Relaxed point defects in Zr3Ti5WAlO20 (P1)

Each is one defect in a periodic cell, named by the atoms that it adds and removes. Nearby atoms may have rearranged, and its site needn't be the most stable one. Unless it was free, the lattice is the bulk crystal's, which may come from another functional.

One Ti vacancy (Al8O160Ti39W8Zr24), relaxed in r2SCAN:
239
Lattice="-0.0361 10.759 -0.0839 -0.1924 -16.1426 -9.8402 -23.6044 -0.1469 -0.1446" pbc="T T T"
O -8.545 -15.853 -9.866
O -8.562 -10.473 -9.905
O -22.694 -10.402 -9.758
O -22.657 -15.757 -9.667
O -1.448 -13.813 -9.691
O -17.745 -13.252 -9.696
O -6.079 -11.203 -9.694
O -1.457 -8.433 -9.743
O -17.878 -7.768 -9.749
O -6.095 -5.828 -9.735
O -12.988 -12.959 -9.504
O -13.221 -10.199 -9.491
O -13.019 -7.582 -9.533
O -13.249 -4.833 -9.528
O -8.488 -13.05 -9.365
O -8.505 -7.67 -9.407
Ti -21.444 -9.22 -9.163
Ti -19.198 -6.454 -9.193
Ti -21.395 -14.419 -9.069
O -3.61 -12.779 -9.071
O -3.917 -10.083 -9.11
O -3.614 -7.393 -9.119
O -3.933 -4.708 -9.147
Zr -16.803 -4.017 -9.047
Zr -16.841 -9.448 -8.94
Ti -9.781 -11.807 -8.784
Al -11.822 -9.022 -8.759
Ti -9.801 -6.427 -8.829
Al -11.845 -3.649 -8.8
W -14.051 -11.787 -8.687
Zr -0.257 -6.577 -8.676
W -14.097 -6.419 -8.722
Zr -0.287 -11.983 -8.63
Zr -7.387 -3.992 -8.575
Zr -7.366 -9.372 -8.531
O -20.015 -4.8 -8.431
O -20.497 -12.95 -8.285
O -20.113 -10.1 -8.28
Ti -2.644 -9.041 -8.307
O -20.389 -7.473 -8.349
Ti -4.962 -6.384 -8.271
Ti -2.656 -3.676 -8.333
Ti -4.95 -11.761 -8.23
O -15.429 -7.502 -8.051
O -15.377 -12.862 -7.997
O -10.706 -10.193 -7.974
O -10.726 -4.817 -8.018
O -11.016 -2.181 -7.956
O -10.995 -7.556 -7.914
O -17.826 -5.804 -7.897
O -17.675 -11.056 -7.778
O -15.186 -10.256 -7.697
O -1.355 -10.281 -7.728
O -15.261 -4.927 -7.697
O -1.362 -4.898 -7.746
O -22.59 -3.265 -7.666
O -6.175 -2.227 -7.681
O -22.494 -8.615 -7.644
O -6.152 -7.608 -7.639
O -8.526 -5.817 -7.452
O -8.507 -11.196 -7.409
O -22.652 -11.381 -7.254
O -17.768 -8.566 -7.285
O -1.393 -7.689 -7.252
O -22.625 -6.007 -7.256
O -6.033 -4.985 -7.25
O -17.725 -3.242 -7.31
O -1.45 -2.297 -7.292
O -6.015 -10.361 -7.205
O -13.116 -11.533 -7.07
O -12.972 -8.842 -7.061
O -13.151 -6.17 -7.11
O -13.012 -3.478 -7.114
O -8.455 -3.234 -6.965
O -8.435 -8.613 -6.922
Ti -19.105 -9.936 -6.797
Ti -19.083 -4.454 -6.792
Ti -21.367 -1.823 -6.84
Ti -21.405 -7.214 -6.668
O -3.893 -0.691 -6.688
O -3.552 -8.755 -6.616
O -3.866 -6.075 -6.648
O -3.578 -3.376 -6.647
Zr -16.795 -6.887 -6.462
Zr -16.829 -1.472 -6.549
Ti -9.699 -9.876 -6.35
Ti -9.717 -4.501 -6.395
Al -11.786 -1.942 -6.281
Zr -0.202 -9.511 -6.193
Al -11.778 -7.322 -6.237
W -14.187 -4.47 -6.161
Zr -0.229 -4.12 -6.185
W -14.166 -9.841 -6.139
Zr -7.339 -1.49 -6.08
Zr -7.321 -6.872 -6.04
O -19.978 -6.142 -5.934
O -20.298 -3.458 -5.908
Ti -2.616 -1.696 -5.851
O -19.969 -0.776 -5.945
O -20.281 -8.845 -5.838
Ti -2.582 -7.087 -5.815
Ti -4.889 -4.42 -5.798
Ti -4.897 0.966 -5.833
O -10.66 -0.73 -5.572
O -15.409 -8.708 -5.507
O -10.648 -6.111 -5.528
O -10.93 -3.384 -5.49
O -15.42 -3.347 -5.522
O -10.909 -8.757 -5.443
O -17.768 -5.141 -5.429
O -15.144 -0.64 -5.406
O -17.787 0.252 -5.386
O -15.133 -6.037 -5.339
O -1.295 -5.842 -5.258
O -1.322 -0.451 -5.302
O -22.447 -7.769 -5.165
O -6.103 -3.204 -5.18
O -22.451 -2.396 -5.185
O -6.118 2.178 -5.222
O -8.464 -5.064 -4.971
O -8.481 0.317 -5.013
O -17.762 -2.3 -4.876
O -22.582 0.371 -4.862
O -17.723 -7.657 -4.81
O -22.561 -5.006 -4.794
O -1.354 -3.035 -4.788
O -5.993 -0.434 -4.788
O -1.361 2.322 -4.838
O -5.975 -5.819 -4.749
O -13.124 -4.745 -4.595
O -12.88 -2.066 -4.622
O -13.141 0.64 -4.642
O -12.915 3.307 -4.64
O -8.392 -2.262 -4.48
O -8.409 3.117 -4.522
Ti -19.084 -1.055 -4.275
Ti -21.366 1.593 -4.303
Ti -19.11 -6.396 -4.235
O -3.807 -4.707 -4.169
Ti -21.368 -3.758 -4.245
O -3.521 -2.018 -4.166
O -3.816 0.672 -4.212
O -3.532 3.361 -4.218
Zr -16.911 -3.986 -3.957
Zr -16.9 1.415 -4.008
Ti -9.7 4.391 -3.977
Ti -9.681 -0.989 -3.933
Al -11.701 1.863 -3.884
Al -11.687 -3.534 -3.846
Zr -0.175 -1.223 -3.765
Zr -0.216 4.139 -3.775
Zr -7.258 -3.97 -3.591
W -14.041 -0.923 -3.626
Zr -7.275 1.412 -3.634
W -14.097 4.441 -3.637
O -19.875 -4.734 -3.495
O -19.932 0.597 -3.45
O -20.322 3.276 -3.514
Ti -2.544 -3.668 -3.353
O -20.273 -2.087 -3.407
Ti -2.519 1.686 -3.386
Ti -4.874 4.372 -3.373
Ti -4.864 -0.993 -3.322
O -10.601 -4.78 -3.055
O -10.62 0.602 -3.1
O -15.218 -4.719 -2.957
O -10.803 -2.162 -2.984
O -15.343 -2.022 -3.048
O -15.23 0.645 -2.982
O -10.817 3.226 -3.018
O -15.396 3.366 -3.043
O -17.774 4.973 -2.986
O -17.733 -0.42 -2.916
O -1.282 5.857 -2.872
O -1.226 0.483 -2.805
O -22.411 2.111 -2.771
O -22.355 -3.282 -2.674
O -6.059 -2.213 -2.692
O -6.079 3.163 -2.735
O -8.437 4.95 -2.554
O -8.42 -0.43 -2.512
O -17.737 -3.171 -2.351
O -17.793 2.177 -2.38
O -1.328 3.079 -2.358
O -22.587 4.736 -2.394
O -5.937 5.795 -2.362
O -1.274 -2.31 -2.311
O -22.514 -0.649 -2.346
O -5.919 0.415 -2.315
O -12.849 7.244 -2.254
O -12.814 1.87 -2.218
O -8.368 7.523 -2.053
O -12.93 -0.944 -2
O -8.35 2.144 -2.011
O -12.958 4.451 -2.03
Ti -19.041 0.838 -1.767
Ti -21.33 3.552 -1.785
O -3.478 7.386 -1.755
Ti -21.317 -1.854 -1.719
O -3.755 -0.691 -1.705
O -3.467 2.001 -1.714
O -3.787 4.686 -1.748
Ti -19.071 6.099 -1.726
W -13.983 0.738 -1.488
Ti -9.595 0.855 -1.454
W -14.04 6.129 -1.523
Ti -9.61 6.232 -1.494
Zr -16.741 -1.608 -1.446
Al -11.569 3.391 -1.374
Zr -16.841 3.819 -1.356
Al -11.546 -2.001 -1.338
Zr -0.149 6.618 -1.314
Zr -0.054 1.25 -1.214
O -19.958 4.6 -1.23
Zr -7.231 -1.496 -1.081
Zr -7.249 3.882 -1.126
O -19.871 -0.808 -0.95
O -20.25 1.89 -0.977
O -20.236 7.288 -0.964
Ti -2.494 9.066 -0.96
Ti -4.778 0.966 -0.855
Ti -2.505 3.67 -0.916
Ti -4.802 6.345 -0.904
O -15.33 7.304 -0.694
O -10.517 -0.769 -0.559
O -15.246 1.906 -0.648
O -10.53 4.613 -0.596
O -17.604 5.642 -0.563
O -10.835 7.332 -0.559
O -17.65 0.166 -0.47
O -10.819 1.952 -0.517
O -15.082 4.719 -0.372
O -1.223 4.922 -0.367
O -15.103 10.087 -0.429
O -1.179 -0.451 -0.314
O -22.397 2.977 -0.283
O -6.021 7.552 -0.282
O -22.378 8.381 -0.296
O -6.003 2.171 -0.239
